Relaxed structures: P63/mcm Sc5Ge3(0001) on F-43m GaP(111)B

1 cell of Sc5Ge3(0001) on 4 of GaP(111)B, with [2-1-10] along [10-1]; the film is strained by −3.0% and −3.0% in the plane and +1.8% along its normal. The learned potential PET-MAD placed the film on the substrate, for up to three pairs of terminations. DFT then relaxed up to 6 Å on each side of the interface, with the rest of the substrate held and the rest of the film rigid, and the same atoms of each slab alone.

The interface (32 Ga, 12 Ge, 32 P and 20 Sc atoms), relaxed in r2SCAN+rVV10:
96
Lattice="7.6854 0 0 -3.8427 6.6558 0 0 0 48" pbc="T T F"
Ga 1.921 1.27 6.614
Ga 0.139 4.359 6.612
Ga 3.709 4.362 6.612
P -0.211 2.099 6.714
P 4.053 2.099 6.714
P 1.922 5.79 6.716
P -1.918 5.549 6.783
Ga -0.006 2.216 9.105
Ga 3.852 2.216 9.106
Ga 1.924 5.557 9.107
Ga -1.919 5.549 9.194
P 3.851 0.005 9.932
P 7.681 0.006 9.932
P 1.923 3.329 9.92
P 5.765 3.322 9.932
Ga 0 0 12.275
Ga 3.843 0 12.275
Ga -1.921 3.328 12.275
Ga 1.921 3.328 12.275
P 1.921 1.109 13.06
P 5.764 1.109 13.06
P 0 4.437 13.06
P 3.843 4.437 13.06
Ga 1.921 1.109 15.413
Ga 5.764 1.109 15.413
Ga 0 4.437 15.413
Ga 3.843 4.437 15.413
P 0 2.219 16.197
P 3.843 2.219 16.197
P -1.921 5.546 16.197
P 1.921 5.546 16.197
Ga 0 2.219 18.551
Ga 3.843 2.219 18.551
Ga -1.921 5.546 18.551
Ga 1.921 5.546 18.551
P 0 0 19.335
P 3.843 0 19.335
P -1.921 3.328 19.335
P 1.921 3.328 19.335
Ga 0 0 21.688
Ga 3.843 0 21.688
Ga -1.921 3.328 21.688
Ga 1.921 3.328 21.688
P 1.921 1.109 22.472
P 5.764 1.109 22.472
P 0 4.437 22.472
P 3.843 4.437 22.472
Ga 1.927 1.124 24.827
Ga 5.759 1.12 24.801
Ga 0.004 4.415 24.825
Ga 3.842 4.435 24.842
P -0.013 2.194 25.616
P 3.856 2.212 25.616
P -1.901 5.556 25.605
P 1.908 5.567 25.572
Ga -1.807 5.497 27.934
Ga 1.9 5.549 27.907
Ga -0.011 2.125 27.981
Ga 3.888 2.183 27.979
P 1.902 3.302 28.581
P 3.872 6.546 28.83
P -1.884 3.285 28.852
P 3.881 0.026 28.996
Ga 2.24 3.622 30.817
Sc -2.42 4.946 30.839
Sc 6.039 0.17 30.869
Sc 2.951 1.155 32.548
Ge 5.144 2.713 32.548
Ge 0.498 5.367 32.503
Ge 0.49 0.07 32.729
Sc 0.212 2.711 32.824
Sc 2.986 4.318 33.09
Sc 5.792 0.533 34.092
Sc -1.716 4.927 34.075
Ge 3.57 0.07 35.638
Sc 1.133 1.125 35.604
Ge -0.996 2.715 35.623
Ge 3.586 5.371 35.649
Sc 3.906 2.712 35.705
Sc 1.122 4.32 35.743
Sc -1.787 4.946 37.15
Sc 5.898 0.509 37.152
Ge 0.54 0.102 38.608
Sc 2.984 1.123 38.59
Sc 0.203 2.729 38.591
Ge 5.089 2.729 38.614
Sc 2.984 4.335 38.594
Ge 0.539 5.355 38.612
Sc 5.898 0.507 40.203
Sc -1.788 4.95 40.201
Sc 1.064 1.008 41.439
Sc 4.044 2.727 41.449
Sc 1.065 4.447 41.447
Ge 3.531 0.174 41.459
Ge -0.891 2.729 41.45
Ge 3.53 5.279 41.461

The strained slab of P63/mcm Sc5Ge3(0001) alone (12 Ge and 20 Sc atoms), relaxed in r2SCAN+rVV10:
32
Lattice="7.6854 0 0 -3.8427 6.6558 0 0 0 24" pbc="T T F"
Sc 5.922 0.493 6.798
Sc -1.774 4.938 6.798
Ge 0.54 0.059 8.139
Ge 5.145 2.716 8.126
Ge 0.539 5.375 8.128
Sc 3.018 1.085 8.561
Sc 0.19 2.717 8.56
Sc 3.017 4.348 8.557
Sc 5.917 0.499 9.799
Sc -1.767 4.934 9.798
Ge 3.599 0.078 11.31
Ge -0.973 2.717 11.311
Ge 3.598 5.356 11.308
Sc 1.151 1.116 11.403
Sc 3.922 2.717 11.406
Sc 1.151 4.317 11.406
Sc 5.917 0.497 12.853
Sc -1.768 4.934 12.851
Ge 0.559 0.09 14.309
Sc 3.002 1.111 14.291
Sc 0.222 2.717 14.292
Ge 5.108 2.717 14.314
Sc 3.003 4.323 14.295
Ge 0.557 5.343 14.313
Sc 5.916 0.495 15.904
Sc -1.77 4.938 15.902
Sc 1.082 0.997 17.14
Sc 1.083 4.436 17.148
Ge 3.55 0.163 17.16
Ge -0.873 2.717 17.151
Sc 4.062 2.716 17.15
Ge 3.549 5.267 17.162

The interface (32 Ga, 12 Ge, 32 P and 20 Sc atoms), relaxed in r2SCAN+rVV10:
96
Lattice="7.6854 0 0 -3.8427 6.6558 0 0 0 50.4" pbc="T T F"
P 3.844 4.443 7.123
Ga 3.846 2.469 8.638
Ga -2.137 5.426 8.644
Ga 2.137 5.429 8.643
P 3.84 0.002 9.108
Ga 0.003 2.227 9.437
P 1.94 3.34 9.732
P 5.75 3.339 9.735
P 3.843 6.647 9.732
Ga 3.841 0.005 11.657
Ga -0.001 0.017 12.068
Ga -1.903 3.321 12.07
Ga 1.908 3.322 12.069
P 1.972 1.081 12.728
P 5.71 1.078 12.727
P 0.001 4.501 12.727
P 3.844 4.438 12.773
Ga 1.921 1.109 15.093
Ga 5.764 1.109 15.093
Ga 0 4.437 15.093
Ga 3.843 4.437 15.093
P 0 2.219 15.877
P 3.843 2.219 15.877
P -1.921 5.546 15.877
P 1.921 5.546 15.877
Ga 0 2.219 18.231
Ga 3.843 2.219 18.231
Ga -1.921 5.546 18.231
Ga 1.921 5.546 18.231
P 0 0 19.015
P 3.843 0 19.015
P -1.921 3.328 19.015
P 1.921 3.328 19.015
Ga 0 0 21.368
Ga 3.843 0 21.368
Ga -1.921 3.328 21.368
Ga 1.921 3.328 21.368
P 1.921 1.109 22.152
P 5.764 1.109 22.152
P 0 4.437 22.152
P 3.843 4.437 22.152
Ga 1.921 1.109 24.506
Ga 5.764 1.109 24.506
Ga 0 4.437 24.506
Ga 3.843 4.437 24.506
P 0 2.219 25.29
P 3.843 2.219 25.29
P -1.921 5.546 25.29
P 1.921 5.546 25.29
Ga -0.005 2.192 27.61
Ga 1.969 5.599 27.645
Ga 3.821 2.191 27.67
Ga -1.913 5.541 27.656
P 5.75 3.296 28.371
P 1.892 3.365 28.354
P 0.009 6.637 28.463
P 0.068 0.022 28.56
Ga 1.123 3.674 30.499
Ga -1.459 3.186 30.634
Ga 0.443 6.206 30.739
Ga 0.372 0.196 30.988
P 5.857 1.016 31.681
P -2.559 4.851 31.935
P 1.619 1.977 32.02
Sc 4.019 2.561 32.761
Sc -0.002 4.391 32.802
Sc 5.939 0.271 34.394
Ge 3.235 0.215 34.457
Ge 2.471 4.265 34.521
Sc 1.125 1.875 34.618
Sc -2.732 5.241 34.585
Ge -1.358 2.872 34.71
Sc 3.973 2.412 35.984
Sc 0.204 4.732 35.981
Sc 2.015 0.236 37.543
Ge 4.8 0.244 37.523
Sc -0.76 1.838 37.496
Ge 1.686 2.884 37.508
Ge -2.149 4.247 37.47
Sc 3.09 5.302 37.494
Sc 4.01 2.465 39.017
Sc 0.168 4.683 39.02
Ge 3.201 0.248 40.481
Sc 6.001 0.247 40.459
Sc 1.096 1.853 40.462
Ge -1.349 2.873 40.479
Ge 2.495 4.276 40.476
Sc -2.747 5.297 40.458
Sc 4.009 2.469 42.069
Sc 0.167 4.681 42.071
Sc 2.156 0.246 43.317
Ge 4.906 0.247 43.318
Sc -0.823 1.966 43.314
Ge 1.642 2.798 43.329
Ge -2.2 4.349 43.327
Sc 3.018 5.183 43.307

The interface (32 Ga, 12 Ge, 32 P and 20 Sc atoms), relaxed in r2SCAN+rVV10:
96
Lattice="7.6854 0 0 -3.8427 6.6558 0 0 0 50.4" pbc="T T F"
Ga 1.921 1.27 7.407
Ga 0.139 4.359 7.405
Ga 3.709 4.362 7.405
P -0.211 2.099 7.507
P 4.053 2.099 7.506
P 1.922 5.79 7.509
P -1.918 5.549 7.576
Ga -0.006 2.216 9.898
Ga 3.852 2.216 9.899
Ga 1.924 5.557 9.9
Ga -1.919 5.549 9.987
P 3.851 0.005 10.725
P 7.681 0.006 10.724
P 1.923 3.329 10.713
P 5.765 3.322 10.724
Ga 0 0 13.068
Ga 3.843 0 13.068
Ga -1.921 3.328 13.068
Ga 1.921 3.328 13.068
P 1.921 1.109 13.852
P 5.764 1.109 13.852
P 0 4.437 13.852
P 3.843 4.437 13.852
Ga 1.921 1.109 16.206
Ga 5.764 1.109 16.206
Ga 0 4.437 16.206
Ga 3.843 4.437 16.206
P 0 2.219 16.99
P 3.843 2.219 16.99
P -1.921 5.546 16.99
P 1.921 5.546 16.99
Ga 0 2.219 19.343
Ga 3.843 2.219 19.343
Ga -1.921 5.546 19.343
Ga 1.921 5.546 19.343
P 0 0 20.128
P 3.843 0 20.128
P -1.921 3.328 20.128
P 1.921 3.328 20.128
Ga 0 0 22.481
Ga 3.843 0 22.481
Ga -1.921 3.328 22.481
Ga 1.921 3.328 22.481
P 1.921 1.109 23.265
P 5.764 1.109 23.265
P 0 4.437 23.265
P 3.843 4.437 23.265
Ga 1.948 1.099 25.627
Ga 5.763 1.108 25.59
Ga -0.023 4.416 25.627
Ga 3.835 4.465 25.627
P 0.002 2.175 26.38
P 3.876 2.242 26.38
P 1.881 5.563 26.38
P -1.923 5.545 26.457
Ga -0.004 2.115 28.721
Ga 3.929 2.267 28.721
Ga 1.831 5.596 28.721
Ga -1.924 5.544 28.837
P 1.919 3.326 29.342
P 3.759 0.111 29.698
P -1.786 3.338 29.699
P 3.782 6.527 29.698
Sc 5.762 1.105 31.05
Ga 1.919 3.324 31.614
Sc 2.877 0.498 32.655
Ge 0.396 1.531 32.743
Ge 4.232 2.905 32.745
Sc -1.008 3.909 32.656
Ge 1.127 5.54 32.745
Sc 3.888 5.569 32.659
Sc 5.763 1.109 34.142
Sc 1.916 3.324 34.247
Sc 4.83 3.939 35.649
Sc -0.07 5.542 35.649
Sc 0.992 0.496 35.651
Ge 3.446 1.515 35.667
Ge -0.414 2.909 35.669
Ge 2.722 5.553 35.667
Sc 5.76 1.107 37.168
Sc 1.918 3.325 37.171
Sc 2.837 0.488 38.592
Ge 0.38 1.508 38.647
Ge 4.262 2.902 38.646
Sc -0.999 3.951 38.592
Sc 3.919 5.54 38.59
Ge 1.112 5.567 38.646
Sc 1.919 3.325 40.075
Sc 5.756 1.107 40.274
Sc 0.935 0.502 41.402
Sc 4.852 3.882 41.406
Sc -0.037 5.586 41.411
Ge 3.366 1.554 41.668
Ge -0.337 2.953 41.66
Ge 2.727 5.461 41.665
Sc 1.914 3.329 43.026

The strained slab of P63/mcm Sc5Ge3(0001) alone (12 Ge and 20 Sc atoms), relaxed in r2SCAN+rVV10:
32
Lattice="7.6854 0 0 -3.8427 6.6558 0 0 0 25.6" pbc="T T F"
Sc 5.759 1.107 6.904
Ge 0.36 1.5 8.217
Ge 4.275 2.89 8.216
Ge 1.113 5.586 8.214
Sc 2.841 0.546 8.53
Sc -0.953 3.913 8.533
Sc 3.862 5.515 8.533
Sc 1.917 3.327 9.693
Sc 5.759 1.105 9.852
Sc 0.984 0.493 11.342
Ge 3.421 1.533 11.289
Ge -0.39 2.918 11.29
Sc 4.835 3.932 11.344
Sc -0.07 5.549 11.343
Ge 2.716 5.525 11.291
Sc 5.759 1.106 12.806
Sc 1.916 3.324 12.808
Sc 2.835 0.487 14.23
Sc -1.001 3.95 14.23
Sc 3.917 5.54 14.227
Ge 0.379 1.507 14.284
Ge 4.26 2.901 14.284
Ge 1.11 5.566 14.284
Sc 1.917 3.325 15.713
Sc 5.755 1.106 15.911
Sc 0.933 0.501 17.04
Sc 4.851 3.881 17.043
Sc -0.038 5.585 17.049
Ge 3.364 1.553 17.306
Ge -0.339 2.952 17.297
Ge 2.725 5.46 17.302
Sc 1.913 3.328 18.664
